Relaxed structures: amorphous Ge40Ga7Te32.9Se20.1

A learned potential made each cell by melting and quenching, and set its density. DFT then relaxed only the atoms.

A cell of the glass (Ga6Ge32Se16Te26), relaxed in r2SCAN-D3:
80
Lattice="13.3682 0 0 0 13.3682 0 0 0 13.3682" pbc="T T T"
Ga 3.112 4.857 0.224
Te 4.011 10.778 0.301
Ge 6.72 10.915 0.345
Te 7.003 8.054 0.359
Se 11.654 4.413 0.46
Ge 10.915 8.818 1.038
Se 10.09 12.979 1
Ge 13.348 2.845 1.099
Te 5.266 4.657 1.75
Se 1.44 4.64 2.009
Se 13.137 8.002 2.002
Ge 4.999 7.391 2.069
Ge 11.171 11.164 2.082
Te 3.555 0.897 2.208
Ge 11.056 4.532 2.742
Se 8.709 4.416 2.805
Se 0.067 11.863 2.839
Ge 6.169 0.925 2.942
Ge 3.852 11.597 2.946
Te 6.674 11.542 3.144
Ge 9.643 0.565 3.217
Ge 1.3 9.643 3.377
Te 12.204 2.198 3.491
Ge 3.314 4.142 3.731
Ge 11.942 6.731 3.748
Se 9.986 8.064 3.801
Se 6.481 7.574 4.135
Se 10.149 11.589 4.25
Ga 8.515 6.23 4.355
Te 2.717 6.806 4.553
Ge 12.529 12.117 5.265
Te 1.953 0.275 5.581
Te 5.952 1.159 5.715
Te 0.223 9.619 5.906
Ga 5.023 6.911 5.98
Ge 6.879 11.47 5.984
Ge 12.726 7.052 6.113
Te 4.352 10.507 6.134
Se 8.709 5.355 6.578
Ge 1.211 2.683 6.696
Ge 1.417 5.701 6.714
Te 4.847 4.452 6.768
Te 8.135 9.131 6.827
Ge 4.148 13.038 6.846
Se 11.866 2.375 7.354
Ge 10.72 6.229 7.504
Te 9.134 12.96 7.533
Ge 5.714 8.566 7.854
Te 2.446 7.639 8.299
Ge 9.546 10.527 8.593
Ge 11.271 0.485 8.809
Se 2.209 1.973 8.8
Ge 11.404 4.243 8.807
Te 13.268 12.284 8.767
Ga 3.981 5.591 9
Te 7.226 2.772 9.202
Ge 11.745 9.177 9.355
Se 10.208 7.258 9.619
Te 4.754 12.73 9.597
Te 6.297 6.516 9.855
Ge 2.339 3.998 10.004
Ge 5.454 10.027 10.009
Ge 7.41 0.064 10.263
Ge 9.527 3.403 10.338
Te 13.28 4.949 10.5
Ge 0.923 8.192 10.498
Se 2.206 10.262 10.526
Te 7.988 10.381 10.768
Te 10.596 1.165 11.221
Ga 0.342 11.57 11.255
Ge 6.267 3.37 11.74
Ga 5.251 8.062 11.724
Te 11.519 10.241 11.876
Ge 0.401 1.785 12.132
Se 2.895 2.928 12.137
Te 8.578 4.612 12.384
Te 2.869 7.268 12.629
Ge 3.968 0.105 12.872
Te 6.755 0.788 12.919
Se 0.897 12.966 13.072

A cell of the glass (Ga6Ge32Se16Te26), relaxed in r2SCAN-D3:
80
Lattice="13.3682 0 0 0 13.3682 0 0 0 13.3682" pbc="T T T"
Te 10.81 6.785 0.089
Ge 3.836 11.687 0.101
Ga 7.793 10.406 0.42
Ge 1.601 12.848 0.623
Se 13.16 3.846 0.787
Te 0.143 10.771 0.842
Ge 8.298 6.154 0.854
Te 2.587 6.76 1.401
Ga 4.821 8.145 1.391
Ge 8.935 1.784 1.74
Se 4.026 10.387 2.171
Se 1.966 0.899 2.541
Ge 4.555 4.54 2.484
Ge 0.1 2.373 2.757
Te 8.978 4.269 2.933
Ge 8.252 7.72 2.943
Ge 1.596 9.661 2.883
Te 7.495 10.272 2.969
Te 11.244 0.997 3.173
Se 7.268 0.919 3.442
Se 11.364 9.462 3.508
Te 5.751 6.922 3.579
Te 12.831 6.231 3.744
Ge 6.601 3.297 3.767
Se 1.129 11.405 4.54
Se 3.037 4.604 4.587
Ge 10.368 7.545 4.602
Ge 0.603 3.979 4.703
Ge 12.923 9.806 5.34
Ge 1.047 7.682 5.408
Te 9.34 11.745 5.561
Se 3.445 0.853 5.774
Ge 10.39 1.575 5.753
Te 4.832 10.758 6.063
Ge 7.9 0.772 6.208
Ga 4.053 3.092 6.243
Te 6.614 3.59 6.472
Ge 8.216 9.432 6.488
Se 10.379 3.923 6.62
Te 12.603 0.52 6.761
Ge 11.608 11.387 6.827
Ge 5.34 13.256 6.865
Se 10.296 8.183 6.967
Ge 0.062 3.978 7.356
Se 13.268 6.533 7.425
Te 5.402 7.052 7.559
Ge 5.405 9.57 8.271
Te 1.527 10.184 8.319
Te 2.723 3.763 8.467
Ga 9.713 3.467 8.928
Ga 1.387 7.568 9.015
Te 8.777 0.866 9.069
Ge 3.45 6.233 9.071
Te 7.784 10.185 9.239
Te 11.199 11.002 9.423
Ge 11.657 0.424 9.558
Te 4.461 13.177 9.584
Ge 3.744 10.626 9.714
Te 1.094 0.144 9.875
Te 8.101 5.28 9.896
Te 12.068 3.859 10.297
Ga 6.979 12.619 10.27
Ge 11.11 6.576 10.641
Ge 0.335 10.836 10.756
Ge 4.949 3.289 11.228
Se 4.264 6.011 11.326
Te 0.22 7.77 11.355
Ge 9.442 8.519 11.779
Se 3.237 9.905 11.917
Ge 1.366 3.22 12.15
Ge 0.543 0.887 12.308
Ge 8.417 4.368 12.377
Ge 1.979 5.847 12.361
Te 11.302 0.492 12.55
Te 6.583 8.327 12.692
Se 6.862 2.661 12.77
Ge 11.025 3.184 12.767
Se 10.008 10.587 12.919
Te 6.433 12.545 12.982
Se 3.533 2.634 13.118

A cell of the glass (Ga6Ge32Se16Te27), relaxed in r2SCAN-D3:
81
Lattice="13.4351 0 0 0 13.4351 0 0 0 13.4351" pbc="T T T"
Te 8.7 10.995 0.069
Ge 7.106 5.279 0.192
Te 3.991 3.985 0.475
Te 3.751 13.317 0.657
Te 8.092 2.187 0.774
Ge 12.458 8.037 0.903
Se 11.568 4.454 1.096
Ge 1.267 4.439 1.178
Ge 10.736 1.922 1.776
Se 4.973 9.669 1.82
Ge 7.922 12.619 2.148
Ge 10.193 9.935 2.174
Ga 0.231 11.499 2.243
Te 1.54 0.477 2.27
Ge 5.436 11.992 2.286
Te 7.797 6.529 2.601
Te 1.664 6.756 2.634
Ge 4.762 6.56 2.664
Te 11.195 12.368 2.79
Te 4.773 3.833 3.217
Ge 7.589 3.909 3.365
Te 1.643 10.304 4.038
Te 8.224 10.492 4.076
Se 4.936 12.847 4.438
Ga 2.571 12.68 4.505
Se 8.516 1.172 4.596
Te 12.371 1.48 4.827
Se 1.559 3.818 5.099
Se 11.541 5.195 5.08
Ge 1.747 6.148 5.209
Ge 9.54 12.476 5.349
Te 4.298 7.085 5.414
Ge 9.404 6.409 5.648
Se 7.811 4.509 5.928
Te 11.972 9.089 6.01
Ge 11.985 12.668 6.29
Ga 13.09 6.782 6.397
Ge 11.382 3.174 6.481
Ge 5.414 9.54 6.47
Ge 8.959 2.435 6.599
Te 4.79 2.856 6.633
Te 1.703 0.29 6.82
Ge 2.19 3.168 7.434
Se 7.811 12.279 7.387
Ge 9.588 8.926 7.468
Ge 5.353 5.492 7.653
Te 3.263 10.147 8.066
Ge 7.515 1.106 8.273
Ge 12.914 10.508 8.338
Se 11.347 0.438 8.371
Se 12.584 3.514 8.515
Se 3.087 6.082 8.528
Te 9.756 6.375 8.454
Ge 3.585 12.818 8.475
Ge 12.349 5.895 8.586
Te 6.621 8.494 8.653
Ge 5.139 1.439 8.777
Ga 9.661 12.364 8.989
Te 10.569 10.11 9.745
Te 0.75 8.865 10.039
Ge 4.556 9.004 10.227
Te 6.407 4.267 10.334
Te 2.122 13.125 10.63
Te 8.132 0.177 10.74
Ge 3.99 5.399 10.68
Ge 12.754 6.867 10.847
Se 2.764 3.394 11.146
Se 10.21 3.898 11.105
Ge 4.919 2.094 11.27
Se 5.361 11.026 11.484
Ga 9.591 1.803 12.121
Te 10.56 7.569 12.236
Ge 4.125 7.372 12.315
Se 6.692 7.53 12.26
Ge 12.495 3.38 12.374
Ge 2.92 11.192 12.396
Te 1.07 6.521 12.785
Se 11.722 0.994 12.951
Ge 9.665 5.2 13.135
Ga 6.41 9.691 13.348
Te 13.042 10.473 13.37

A cell of the glass (Ga6Ge32Se16Te26), relaxed in r2SCAN-D3:
80
Lattice="13.3682 0 0 0 13.3682 0 0 0 13.3682" pbc="T T T"
Te 12.759 3.732 0.026
Te 6.665 3.143 0.116
Ge 4.353 6.191 0.523
Se 1.85 0.644 0.661
Ge 10.795 5.959 1.013
Te 1.818 6.804 1.021
Ge 3.659 10.478 1.252
Ge 11.639 0.057 1.489
Ge 3.105 2.508 1.468
Te 11.545 10.747 1.485
Te 5.657 12.276 1.626
Ge 8.951 10.804 1.725
Te 5.365 8.516 1.778
Te 8.936 0.217 1.947
Te 1.321 10.459 2.319
Ge 7.065 4.666 2.386
Te 9.642 3.896 2.581
Ge 4.628 1.089 2.729
Ga 1.269 13.03 2.838
Ge 8.321 8.513 2.905
Se 10.661 7.706 3.228
Ge 2.611 6.351 3.479
Se 12.6 0.658 3.574
Te 2.069 3.677 3.722
Te 6.314 2.575 4.11
Ge 4.988 7.186 4.185
Ge 8.339 0.744 4.535
Ga 10.114 5.711 4.532
Te 3.256 13.25 4.544
Te 0.618 7.46 4.862
Ge 8.314 10.02 4.954
Se 6.945 12.081 5.139
Se 4.29 9.392 5.286
Se 11.841 4.434 5.58
Se 10.481 10.792 5.747
Ge 3.45 2.514 5.993
Te 7.886 5.931 5.963
Ga 1.964 9.269 6.182
Te 0.766 11.558 6.216
Ge 8.927 2.407 6.574
Ge 7.508 8.411 6.812
Ge 10.785 8.482 7.025
Ge 12.629 6.116 7.114
Te 4.246 5.19 7.238
Te 1.081 2.022 7.289
Se 10.747 0.944 7.357
Ge 5.106 8.921 7.598
Ga 7.446 12.375 7.601
Ge 2.585 12.989 7.697
Se 6.883 1.411 7.76
Ge 9.875 11.926 8.014
Ge 1.761 5.813 8.151
Se 12.636 9.142 8.62
Te 2.567 8.464 8.672
Se 8.9 8.82 8.693
Te 5.387 11.261 8.787
Ge 12.527 11.698 8.924
Te 11.241 4.579 9.377
Ge 11.764 1.844 9.49
Se 7.575 4.267 9.713
Ga 5.078 4.533 9.653
Ge 1.151 1.768 10.105
Te 1.624 12.412 10.126
Ge 7.098 1.817 10.335
Se 1.794 4.949 10.428
Te 4.194 2.172 10.56
Ge 11.12 8.699 10.715
Ge 9.478 11.988 10.719
Ge 12.926 5.231 11.253
Te 5.193 6.683 11.309
Te 9.934 1.268 11.387
Se 11.698 11.148 11.354
Ga 7.38 5.256 11.98
Se 12.828 7.465 12.074
Te 3.886 10.394 12.085
Ge 5.77 12.306 12.181
Ge 12.611 1.135 12.6
Te 7.953 10.652 12.573
Ge 4.082 3.81 12.881
Se 8.837 6.755 13.054

A cell of the glass (Ga4Ge32Se16Te26), relaxed in r2SCAN-D3:
78
Lattice="13.2803 0 0 0 13.2803 0 0 0 13.2803" pbc="T T T"
Ge 9.077 9.116 0.164
Ge 3.257 6.271 0.47
Se 8.452 2.105 0.59
Ge 10.408 7.026 0.784
Te 0.408 3.887 0.935
Se 6.41 12.212 0.981
Te 4.329 3.922 1.133
Te 2.883 0.124 1.309
Se 12.614 7.757 1.336
Se 6.755 7.848 1.383
Ge 12.167 0.048 1.465
Ge 9.498 12.93 1.459
Ge 12.112 10.315 1.731
Ge 7.276 5.454 2.03
Se 2.959 7.574 2.421
Te 9.503 10.157 2.595
Se 9.74 5.941 2.812
Te 13.084 1.018 3.804
Te 5.607 1.436 3.9
Te 9.402 0.211 4.138
Ge 8.127 2.693 4.079
Ga 3.558 6.02 4.123
Te 5.79 10.329 4.069
Se 2.612 3.81 4.237
Se 1.742 10.985 4.181
Ge 9.73 8.058 4.34
Ge 2.371 0.14 4.434
Te 6.174 5.552 4.56
Ge 12.581 11.565 4.563
Ga 6.984 12.551 4.707
Te 12.31 8.618 5.155
Ge 0.24 6.234 5.544
Ge 7.373 7.852 5.593
Se 2.6 7.009 6.125
Ge 5.733 1.937 6.485
Ge 4.867 10.488 6.494
Ge 2.073 4.345 6.556
Ge 2.324 10.475 6.618
Te 8.136 2.734 6.807
Te 12.469 2.964 6.831
Se 9.264 6.442 6.775
Te 9.308 10.333 6.859
Ge 12.894 12.212 7.056
Te 6.364 12.616 7.33
Te 2.094 13.148 7.327
Ge 10.817 8.297 7.627
Te 11.201 0.739 7.827
Te 5.649 8.126 7.817
Te 4.032 3.171 7.94
Ge 12.856 6.698 8.033
Se 12.471 10.632 8.839
Ge 7.743 6.357 8.859
Ge 7.527 9.996 8.917
Te 12.162 4.451 9.222
Ge 1.553 10.028 9.174
Se 1.267 7.605 9.453
Te 9.184 8.24 10.171
Se 9.039 2.472 10.309
Te 2.645 4.376 10.663
Se 8.21 12.199 10.983
Te 0.326 0.749 11.181
Se 5.279 1.5 11.342
Te 5.254 9.478 11.497
Se 6.701 5.543 11.607
Ga 7.626 1.139 11.72
Ga 4.973 3.915 11.851
Te 10.486 5.511 11.971
Ge 12.821 8.415 12.024
Ge 10.12 2.954 12.352
Ge 1.159 5.877 12.351
Te 1.682 10.076 12.436
Te 11.149 10.615 12.441
Ge 7.299 10.716 12.608
Ge 4.564 12.558 12.639
Ge 5.412 7.203 12.791
Ge 2.347 2.467 12.886
Ge 12.284 1.964 13.076
Ge 0.809 12.457 13.266

A cell of the glass (Ga6Ge32Se16Te26), relaxed in r2SCAN-D3:
80
Lattice="13.3682 0 0 0 13.3682 0 0 0 13.3682" pbc="T T T"
Ge 4.767 2.898 0.249
Ge 2.383 6.784 0.301
Se 0.457 11.434 0.276
Ga 12.919 3.811 0.532
Te 7.183 4.25 0.499
Te 4.098 10.101 0.528
Ge 2.674 12.454 0.891
Se 0.637 1.712 1.338
Se 10.921 9.065 1.347
Se 10.744 3.646 1.597
Ge 7.348 6.586 1.765
Se 0.862 5.323 1.914
Ge 9.449 10.901 1.931
Ge 11.494 1.125 2.191
Ga 12.866 10.142 2.151
Te 6.305 13.069 2.156
Te 4.901 6.954 2.75
Ge 4.89 10.921 2.941
Ge 1.497 3.265 2.997
Te 1.272 8.54 3.171
Se 3.763 2.988 3.644
Se 2.97 12.237 3.75
Ge 10.96 3.952 4.02
Te 11.295 6.638 4.016
Ge 8.568 6.763 4.012
Te 12.498 11.971 3.974
Te 7.47 2.814 4.178
Te 8.158 9.36 4.155
Ge 7.029 0.228 4.619
Ge 5.479 9.009 4.565
Ge 1.314 10.652 4.696
Ge 4.449 5.029 4.785
Te 13.247 2.934 4.966
Te 9.362 12.74 5.437
Ge 9.609 2.492 5.846
Se 2.488 6.105 5.866
Ge 7.723 5.983 6.29
Ge 6.101 4.018 6.485
Ge 11.855 6.707 6.713
Te 5.613 12.526 6.67
Ge 0.531 5.031 7.088
Ge 1.568 9.962 7.162
Te 2.049 12.6 7.44
Te 9.89 5.013 7.494
Se 12.387 10.366 7.692
Ge 5.005 1.615 7.818
Te 4.805 8.722 7.848
Ge 8.08 12.888 7.789
Ga 3.479 6.506 8.106
Ge 7.128 7.516 8.164
Te 8.872 9.496 8.241
Te 7.718 2.091 8.328
Te 1.274 2.841 8.322
Se 4.971 4.758 8.884
Te 11.066 0.532 9.148
Se 1.264 6.502 9.177
Ge 11.323 8.508 9.265
Ge 12.474 11.796 9.653
Ge 1.534 12.144 9.911
Ge 8.363 11.623 10.031
Ge 6.735 6.026 10.135
Ge 4.929 0.455 10.174
Se 5.747 11.448 10.315
Te 2.342 9.779 10.438
Ga 1.35 4.308 10.459
Se 11.51 10.219 11.202
Ge 8.459 4.524 11.313
Ge 10.535 1.995 11.427
Te 2.577 0.523 11.49
Se 12.558 3.895 11.573
Te 5.639 7.862 11.595
Te 6.461 1.612 11.92
Te 3.361 4.771 12.03
Te 9.81 6.718 11.995
Ga 0.395 9.515 12.111
Se 0.153 7.253 12.725
Ge 6.082 11.726 12.898
Ga 7.786 7.955 13.01
Se 8.172 10.366 13.142
Te 10.786 0.048 13.246
